Relaxed structures from a DFT study of CdMe2 adsorbed on hydroxylated α-Al2O3(0001), with 15.3 bridging OH per nm²

They can include metastable forms and reference structures, such as a clean host or a free molecule. Learned potentials proposed many of the starting structures, and made any amorphous part.

The free adsorbate (C2CdH6), relaxed in r2SCAN+rVV10:
9
C2CdH6
Cd 0 0 0.001
C -1.629 1.26 -0.461
H -2.32 1.321 0.381
H -1.282 2.268 -0.692
H -2.176 0.88 -1.325
C 1.629 -1.26 0.461
H 1.716 -2.061 -0.274
H 1.5 -1.712 1.445
H 2.563 -0.696 0.464

A slab (Al49C2CdH27O84), relaxed in r2SCAN+rVV10 with the first 35 atoms held:
163
Lattice="12.5758 0 0 -6.2879 10.891 0 0 0 28" pbc="T T F"
Al 0.001 0 5
Al 8.085 1.556 5
Al 3.594 3.112 5
Al -0.897 4.668 5
Al 7.187 6.224 5
Al 2.696 7.78 5
Al -1.796 9.335 5
O 11.002 0.59 5.137
O 1.299 1.069 5.137
O 3.871 1.453 5.137
O 6.511 2.146 5.137
O 9.383 2.625 5.137
O -0.621 3.009 5.137
O 2.019 3.702 5.137
O 4.892 4.181 5.137
O 7.464 4.565 5.137
O -2.472 5.258 5.137
O 0.401 5.737 5.137
O 2.972 6.121 5.137
O 5.612 6.814 5.137
O -4.091 7.293 5.137
O -1.519 7.677 5.137
O 1.121 8.369 5.137
O 3.994 8.848 5.137
O 6.565 9.233 5.137
O -3.37 9.925 5.137
O -0.498 10.404 5.137
O 2.074 10.789 5.137
Al 5.391 1.038 6.002
Al 0.899 2.594 6.002
Al 8.984 4.149 6.002
Al 4.492 5.705 6.002
Al 0.001 7.261 6.002
Al -4.49 8.817 6.002
Al 3.594 10.373 6.002
Al 2.694 0.521 6.28
Al 10.781 2.075 6.281
Al 6.289 3.631 6.281
Al 1.797 5.187 6.281
Al -2.694 6.741 6.281
Al 5.39 8.299 6.282
Al 0.9 9.854 6.28
O 4.276 0.066 7.279
O 6.79 0.557 7.278
O 9.601 0.93 7.28
O -0.217 1.623 7.28
O 2.298 2.115 7.275
O 5.108 2.489 7.277
O 7.87 3.174 7.281
O 10.381 3.671 7.278
O 0.612 4.048 7.276
O 3.38 4.735 7.277
O 5.891 5.226 7.277
O 8.698 5.6 7.279
O -1.117 6.292 7.282
O 1.397 6.784 7.279
O 4.209 7.157 7.28
O 6.97 7.844 7.281
O -3.094 8.339 7.282
O -0.285 8.713 7.28
O 2.481 9.399 7.281
O 4.997 9.892 7.282
O -4.776 10.266 7.281
Al 3.593 3.113 8.149
Al 7.186 6.221 8.149
Al -1.797 9.338 8.142
Al 0.002 0.003 8.158
Al 8.091 1.55 8.152
Al -0.898 4.667 8.154
Al 2.697 7.777 8.153
Al 5.391 1.042 8.606
Al 0.895 2.601 8.612
Al 8.981 4.142 8.612
Al 4.486 5.703 8.612
Al -0.004 7.264 8.613
Al -4.493 8.818 8.608
Al 3.599 10.369 8.616
O 2.206 3.606 9.447
O 8.366 0.115 9.464
O 11.196 0.466 9.472
O 1.109 0.961 9.455
O 3.874 1.681 9.454
O 6.701 2.024 9.466
O 9.204 2.513 9.467
O -0.623 3.238 9.463
O 4.709 4.073 9.464
O 7.458 4.775 9.463
O -2.294 5.147 9.466
O 0.206 5.638 9.468
O 2.968 6.346 9.462
O 5.794 6.694 9.472
O 8.286 7.183 9.468
O -1.532 7.908 9.464
O 1.303 8.259 9.468
O 3.813 8.741 9.473
O 6.578 9.441 9.485
O -3.19 9.834 9.473
O -0.681 10.302 9.466
Al 2.695 0.564 10.382
Al 10.796 2.067 10.39
Al 6.287 3.603 10.392
Al 1.792 5.188 10.389
Al -2.709 6.742 10.378
Al 5.395 8.288 10.4
Al 0.907 9.85 10.392
Al 0.008 0.008 10.738
Al 8.077 1.566 10.724
Al 3.573 3.147 10.72
Al -0.929 4.701 10.73
Al 7.145 6.193 10.718
Al 2.675 7.797 10.725
Al -1.801 9.368 10.698
O 2.41 2.031 11.524
O 6.943 0.437 11.609
O 9.618 1.089 11.569
O -0.406 1.537 11.617
H 0.351 2.148 11.633
O 5.106 2.63 11.559
O 7.667 3.081 11.628
O -2.043 3.554 11.613
H 8.422 3.693 11.65
O 0.612 4.229 11.569
O 3.165 4.659 11.625
O 6.024 5.07 11.605
O 8.703 5.779 11.561
O -1.354 6.236 11.617
O 1.542 6.674 11.605
O 4.214 7.319 11.57
O -3.025 8.289 11.562
O -0.29 8.873 11.568
O 2.273 9.317 11.63
H -4.349 9.63 11.62
O 5.179 9.763 11.623
O -2.199 10.884 11.641
H 4.828 0.63 11.664
H 3.913 5.279 11.656
H -0.604 6.854 11.657
O 6.732 7.682 11.673
H 3.02 9.939 11.655
O -4.723 10.521 11.651
H 7.579 8.13 11.766
H 7.325 0.156 12.444
H -1.649 3.275 12.443
H 1.91 6.393 12.445
H 9.788 1.338 12.477
H 2.553 1.822 12.454
H 5.259 2.857 12.476
H 0.802 4.444 12.482
H 6.392 4.806 12.451
H 8.915 5.941 12.481
H 4.382 7.561 12.481
H -2.758 8.081 12.464
H -0.13 9.106 12.482
H 5.555 9.512 12.47
Cd -3.31 10.718 13.99
H 3.411 2.617 14.091
H -3.939 8.037 14.169
H -2.164 8.179 14.246
H 1.692 2.258 14.286
C 2.701 1.907 14.522
C -3.11 8.64 14.552
H 2.815 1.955 15.607
H -3.143 8.57 15.641

A slab (Al49C2CdH27O84), relaxed in r2SCAN+rVV10 with the first 35 atoms held:
163
Lattice="12.5758 0 0 -6.2879 10.891 0 0 0 28" pbc="T T F"
Al 0.001 0 5
Al 8.085 1.556 5
Al 3.594 3.112 5
Al -0.897 4.668 5
Al 7.187 6.224 5
Al 2.696 7.78 5
Al -1.796 9.335 5
O 11.002 0.59 5.137
O 1.299 1.069 5.137
O 3.871 1.453 5.137
O 6.511 2.146 5.137
O 9.383 2.625 5.137
O -0.621 3.009 5.137
O 2.019 3.702 5.137
O 4.892 4.181 5.137
O 7.464 4.565 5.137
O -2.472 5.258 5.137
O 0.401 5.737 5.137
O 2.972 6.121 5.137
O 5.612 6.814 5.137
O -4.091 7.293 5.137
O -1.519 7.677 5.137
O 1.121 8.369 5.137
O 3.994 8.848 5.137
O 6.565 9.233 5.137
O -3.37 9.925 5.137
O -0.498 10.404 5.137
O 2.074 10.789 5.137
Al 5.391 1.038 6.002
Al 0.899 2.594 6.002
Al 8.984 4.149 6.002
Al 4.492 5.705 6.002
Al 0.001 7.261 6.002
Al -4.49 8.817 6.002
Al 3.594 10.373 6.002
Al 2.696 0.519 6.282
Al 10.78 2.075 6.281
Al 6.289 3.631 6.281
Al 1.797 5.187 6.282
Al -2.693 6.743 6.28
Al 5.39 8.299 6.281
Al 0.899 9.854 6.28
O 4.275 0.065 7.282
O 6.788 0.559 7.278
O 9.597 0.933 7.278
O -0.215 1.621 7.28
O 2.298 2.115 7.279
O 5.106 2.49 7.279
O 7.869 3.177 7.28
O 10.382 3.67 7.277
O 0.616 4.044 7.279
O 3.378 4.733 7.282
O 5.89 5.229 7.28
O 8.7 5.601 7.278
O -1.113 6.289 7.28
O 1.4 6.782 7.277
O 4.209 7.156 7.28
O 6.969 7.844 7.281
O -3.093 8.338 7.279
O -0.284 8.712 7.279
O 2.478 9.401 7.278
O 4.993 9.894 7.278
O -4.775 10.267 7.281
Al 7.189 6.223 8.145
Al 2.695 7.779 8.148
Al 0 0 8.151
Al 8.086 1.554 8.151
Al 3.595 3.111 8.153
Al -0.896 4.666 8.151
Al -1.794 9.333 8.153
Al 5.387 1.037 8.612
Al 0.897 2.593 8.613
Al 8.983 4.148 8.61
Al 4.489 5.707 8.614
Al -0.003 7.26 8.612
Al -4.493 8.819 8.611
Al 3.591 10.375 8.611
O 8.359 0.12 9.463
O 11.189 0.48 9.461
O 1.115 0.962 9.468
O 3.87 1.678 9.466
O 6.693 2.033 9.468
O 9.197 2.519 9.466
O -0.622 3.231 9.464
O 2.204 3.589 9.47
O 4.707 4.079 9.47
O 7.456 4.786 9.454
O -2.284 5.145 9.46
O 0.216 5.631 9.466
O 2.972 6.343 9.466
O 5.795 6.704 9.483
O 8.296 7.188 9.465
O -1.522 7.9 9.463
O 1.304 8.256 9.465
O 3.804 8.742 9.458
O 6.565 9.45 9.47
O -3.187 9.812 9.471
O -0.685 10.298 9.467
Al 2.699 0.517 10.391
Al 10.781 2.071 10.389
Al 6.288 3.628 10.385
Al 1.798 5.184 10.391
Al -2.688 6.739 10.387
Al 5.379 8.302 10.388
Al 0.898 9.851 10.388
Al 12.557 0.02 10.723
Al 8.062 1.575 10.723
Al 3.572 3.133 10.726
Al -0.919 4.686 10.722
Al 7.177 6.231 10.708
Al 2.671 7.796 10.716
Al -1.818 9.353 10.727
O 8.719 5.761 11.534
O 6.936 0.443 11.608
O 9.603 1.099 11.567
O -0.424 1.537 11.63
O 2.449 1.998 11.612
O 5.115 2.664 11.572
O 7.665 3.101 11.622
O -2.049 3.556 11.604
H 8.426 3.707 11.634
O 0.621 4.209 11.569
O 3.17 4.653 11.632
O 6.058 5.12 11.633
O -1.318 6.209 11.625
O 1.548 6.667 11.609
O 4.212 7.338 11.587
O 6.792 7.764 11.648
O -2.948 8.221 11.61
H 7.543 8.389 11.627
O -0.276 8.877 11.567
O 2.274 9.32 11.623
O 5.13 9.781 11.575
H 3.023 9.941 11.634
O -4.768 10.43 11.574
O -2.218 10.876 11.629
H 4.826 0.596 11.653
H 0.325 2.157 11.657
H 3.919 5.271 11.666
H -0.564 6.821 11.65
H 7.319 0.165 12.443
H 2.841 1.717 12.442
H -1.68 3.287 12.448
H 6.496 4.802 12.428
H 1.938 6.39 12.442
H -2.573 7.921 12.442
H 9.771 1.342 12.477
H 5.278 2.928 12.477
H 0.786 4.464 12.476
H 8.873 5.921 12.465
H 4.293 7.698 12.475
H -0.104 9.118 12.476
H 5.373 9.563 12.478
H -4.613 10.703 12.478
H 3.986 8.79 14.017
H 7.858 4.897 14.051
Cd 6.436 7.308 14.077
H 8.945 6.24 14.426
H 5.343 9.796 14.513
C 7.933 5.849 14.583
C 4.931 8.783 14.567
H 7.851 5.627 15.648
H 4.679 8.607 15.616

A slab (Al49C2CdH27O84), relaxed in r2SCAN+rVV10 with the first 35 atoms held:
163
Lattice="12.5758 0 0 -6.2879 10.891 0 0 0 28" pbc="T T F"
Al 0.001 0 5
Al 8.085 1.556 5
Al 3.594 3.112 5
Al -0.897 4.668 5
Al 7.187 6.224 5
Al 2.696 7.78 5
Al -1.796 9.335 5
O 11.002 0.59 5.137
O 1.299 1.069 5.137
O 3.871 1.453 5.137
O 6.511 2.146 5.137
O 9.383 2.625 5.137
O -0.621 3.009 5.137
O 2.019 3.702 5.137
O 4.892 4.181 5.137
O 7.464 4.565 5.137
O -2.472 5.258 5.137
O 0.401 5.737 5.137
O 2.972 6.121 5.137
O 5.612 6.814 5.137
O -4.091 7.293 5.137
O -1.519 7.677 5.137
O 1.121 8.369 5.137
O 3.994 8.848 5.137
O 6.565 9.233 5.137
O -3.37 9.925 5.137
O -0.498 10.404 5.137
O 2.074 10.789 5.137
Al 5.391 1.038 6.002
Al 0.899 2.594 6.002
Al 8.984 4.149 6.002
Al 4.492 5.705 6.002
Al 0.001 7.261 6.002
Al -4.49 8.817 6.002
Al 3.594 10.373 6.002
Al 2.696 0.519 6.281
Al 10.78 2.075 6.281
Al 6.29 3.631 6.28
Al 1.797 5.187 6.281
Al -2.695 6.742 6.28
Al 5.39 8.299 6.282
Al 0.899 9.854 6.28
O 4.275 0.065 7.28
O 6.789 0.558 7.277
O 9.598 0.932 7.279
O -0.215 1.621 7.281
O 2.297 2.117 7.28
O 5.107 2.489 7.278
O 7.869 3.177 7.279
O 10.382 3.671 7.276
O 0.616 4.044 7.28
O 3.375 4.733 7.282
O 5.889 5.227 7.279
O 8.699 5.601 7.278
O -1.115 6.289 7.278
O 1.4 6.782 7.278
O 4.207 7.155 7.281
O 6.969 7.845 7.282
O -3.093 8.339 7.278
O -0.283 8.712 7.278
O 2.48 9.4 7.28
O 4.993 9.894 7.279
O -4.775 10.269 7.28
Al 3.596 3.111 8.146
Al -0.899 4.667 8.148
Al 8.086 1.554 8.151
Al 7.188 6.222 8.153
Al 2.695 7.779 8.152
Al -1.795 9.334 8.15
Al -6.287 10.89 8.152
Al 5.39 1.036 8.61
Al 0.895 2.596 8.613
Al 8.979 4.149 8.611
Al 4.489 5.707 8.612
Al -0.003 7.263 8.61
Al -4.494 8.816 8.612
Al 3.592 10.373 8.613
O 8.361 0.119 9.464
O 11.188 0.478 9.469
O 1.114 0.97 9.47
O 3.863 1.674 9.456
O 6.699 2.033 9.459
O 9.198 2.519 9.465
O -0.625 3.232 9.462
O 2.203 3.59 9.485
O 4.702 4.077 9.465
O 7.46 4.789 9.462
O -2.29 5.145 9.463
O 0.211 5.631 9.458
O 2.971 6.337 9.472
O 5.795 6.701 9.47
O 8.297 7.187 9.466
O -1.522 7.9 9.462
O 1.307 8.257 9.465
O 3.809 8.741 9.468
O 6.566 9.458 9.466
O -3.188 9.813 9.467
O -0.684 10.299 9.465
Al 2.695 0.516 10.382
Al 10.779 2.073 10.39
Al 6.295 3.628 10.387
Al 1.784 5.188 10.389
Al -2.695 6.74 10.387
Al 5.394 8.298 10.39
Al 0.901 9.851 10.389
Al 12.555 0.023 10.725
Al 8.063 1.576 10.722
Al 3.586 3.12 10.71
Al -0.923 4.685 10.715
Al 7.164 6.242 10.728
Al 2.677 7.799 10.725
Al -1.819 9.353 10.722
O 5.128 2.65 11.533
O 6.934 0.445 11.604
H 4.838 0.594 11.628
O 9.604 1.098 11.568
O -0.424 1.543 11.631
O 7.665 3.098 11.624
O -2.047 3.557 11.607
H 8.419 3.711 11.65
O 0.618 4.221 11.573
O 6.032 5.111 11.607
H 3.951 5.268 11.645
O 8.707 5.765 11.565
O -1.321 6.209 11.619
O 1.542 6.668 11.587
H -0.572 6.829 11.635
O 4.215 7.321 11.575
O 6.765 7.765 11.629
O -2.946 8.223 11.607
O -0.278 8.878 11.568
O 2.271 9.318 11.629
O 5.145 9.779 11.612
O -4.765 10.447 11.572
O -2.213 10.881 11.622
O 2.479 2.006 11.652
H 0.319 2.168 11.665
O 3.195 4.649 11.656
H 7.522 8.375 11.654
H 3.02 9.938 11.655
H 7.305 0.176 12.448
H 2.956 1.652 12.41
H -1.663 3.287 12.445
H 6.399 4.814 12.444
H -2.564 7.942 12.442
H 5.538 9.498 12.441
H 9.769 1.352 12.475
H 5.284 2.814 12.464
H 0.7 4.534 12.48
H 8.883 5.998 12.476
H 1.821 6.419 12.471
H 4.374 7.598 12.478
H -0.112 9.129 12.476
H -4.609 10.722 12.475
H 0.59 5.946 13.943
H 4.471 1.859 14.127
Cd 2.767 4.056 14.065
H 5.417 3.341 14.352
C 4.468 2.849 14.59
C 0.953 5.126 14.567
H 0.133 4.408 14.661
H 1.121 5.539 15.565
H 4.462 2.697 15.671

A slab (Al49C2CdH27O84), relaxed in r2SCAN+rVV10 with the first 35 atoms held:
163
Lattice="12.5758 0 0 -6.2879 10.891 0 0 0 28" pbc="T T F"
Al 0.001 0 5
Al 8.085 1.556 5
Al 3.594 3.112 5
Al -0.897 4.668 5
Al 7.187 6.224 5
Al 2.696 7.78 5
Al -1.796 9.335 5
O 11.002 0.59 5.137
O 1.299 1.069 5.137
O 3.871 1.453 5.137
O 6.511 2.146 5.137
O 9.383 2.625 5.137
O -0.621 3.009 5.137
O 2.019 3.702 5.137
O 4.892 4.181 5.137
O 7.464 4.565 5.137
O -2.472 5.258 5.137
O 0.401 5.737 5.137
O 2.972 6.121 5.137
O 5.612 6.814 5.137
O -4.091 7.293 5.137
O -1.519 7.677 5.137
O 1.121 8.369 5.137
O 3.994 8.848 5.137
O 6.565 9.233 5.137
O -3.37 9.925 5.137
O -0.498 10.404 5.137
O 2.074 10.789 5.137
Al 5.391 1.038 6.002
Al 0.899 2.594 6.002
Al 8.984 4.149 6.002
Al 4.492 5.705 6.002
Al 0.001 7.261 6.002
Al -4.49 8.817 6.002
Al 3.594 10.373 6.002
Al 2.695 0.521 6.281
Al 10.78 2.075 6.281
Al 6.288 3.631 6.28
Al 1.797 5.187 6.282
Al -2.694 6.742 6.281
Al 5.39 8.298 6.281
Al 0.9 9.854 6.281
O 4.274 0.065 7.28
O 6.79 0.558 7.277
O 9.601 0.932 7.279
O -0.215 1.623 7.279
O 2.297 2.115 7.277
O 5.108 2.489 7.277
O 7.87 3.175 7.281
O 10.382 3.671 7.279
O 0.613 4.046 7.279
O 3.378 4.734 7.279
O 5.891 5.226 7.275
O 8.699 5.601 7.28
O -1.118 6.291 7.284
O 1.397 6.783 7.279
O 4.208 7.156 7.278
O 6.971 7.845 7.28
O -3.093 8.34 7.282
O -0.286 8.711 7.281
O 2.48 9.4 7.28
O 4.995 9.893 7.28
O -4.775 10.268 7.28
Al 8.089 1.551 8.149
Al 7.184 6.222 8.146
Al -1.796 9.338 8.149
Al 0.002 0.004 8.15
Al 3.594 3.111 8.151
Al -0.897 4.666 8.154
Al 2.696 7.777 8.155
Al 5.389 1.041 8.608
Al 0.898 2.599 8.614
Al 8.981 4.145 8.61
Al 4.485 5.704 8.611
Al -0.005 7.263 8.614
Al -4.492 8.819 8.609
Al 3.598 10.369 8.614
O 8.367 0.117 9.464
O 11.195 0.477 9.467
O 1.111 0.965 9.468
O 3.874 1.685 9.454
O 6.7 2.027 9.465
O 9.202 2.517 9.467
O -0.625 3.23 9.466
O 2.207 3.599 9.459
O 4.711 4.075 9.464
O 7.459 4.779 9.46
O -2.292 5.145 9.469
O 0.205 5.634 9.468
O 2.968 6.345 9.465
O 5.794 6.695 9.465
O 8.292 7.186 9.469
O -1.532 7.908 9.473
O 1.302 8.258 9.469
O 3.808 8.737 9.465
O 6.573 9.444 9.471
O -3.197 9.823 9.482
O -0.68 10.298 9.459
Al 2.702 0.556 10.397
Al 10.787 2.068 10.386
Al 6.29 3.611 10.389
Al 1.793 5.188 10.395
Al -2.705 6.743 10.376
Al 5.391 8.288 10.396
Al 0.905 9.849 10.389
Al 8.071 1.567 10.719
Al 3.582 3.15 10.723
Al -0.925 4.7 10.73
Al 7.148 6.204 10.712
Al 2.676 7.796 10.729
Al -1.808 9.377 10.712
Al -6.282 10.883 10.717
O 4.081 0.003 11.61
O 6.944 0.439 11.606
H 4.825 0.628 11.648
O 9.613 1.101 11.577
O -0.398 1.528 11.637
O 2.435 2.038 11.566
H 0.354 2.149 11.618
O 5.116 2.642 11.561
O 7.669 3.087 11.626
O -2.034 3.551 11.62
H 8.422 3.7 11.644
O 0.616 4.226 11.554
O 3.17 4.663 11.626
O 6.03 5.083 11.604
O 8.705 5.776 11.556
O -1.349 6.236 11.622
O 1.537 6.675 11.602
O 4.217 7.322 11.576
O 6.748 7.708 11.641
O -3.003 8.286 11.622
O -0.288 8.879 11.572
O 2.274 9.32 11.627
O 5.15 9.772 11.575
H 3.028 9.934 11.648
H 3.911 5.291 11.66
H -0.588 6.842 11.652
H 7.581 8.191 11.667
O -4.755 10.579 11.672
H -4.331 9.748 11.91
H 7.329 0.158 12.439
H 2.679 1.711 12.434
H 9.735 1.402 12.478
H 5.277 2.875 12.474
H -1.631 3.286 12.451
H 0.816 4.337 12.484
H 6.396 4.819 12.45
H 8.892 5.95 12.477
H 1.877 6.391 12.453
H 4.391 7.574 12.484
H -2.623 7.994 12.456
H -0.123 9.142 12.477
H 5.433 9.572 12.472
H 1.784 3.102 13.836
H 6.352 8.917 14.034
Cd 0.304 0.785 14.133
H 0.127 3.473 14.355
H 4.759 9.635 14.388
C 0.973 2.791 14.496
C 5.835 9.714 14.577
H 1.308 2.907 15.528
H 5.983 9.527 15.643

The free adsorbate (C2CdH6), relaxed in r2SCAN+rVV10:
9
C2CdH6
Cd 0.001 0 -0.001
C 0.24 -2.097 0.008
H 0.146 -2.491 1.021
H -0.517 -2.573 -0.616
H 1.223 -2.373 -0.376
C -0.24 2.097 -0.008
H 0.455 2.562 -0.708
H -0.053 2.509 0.985
H -1.255 2.366 -0.304
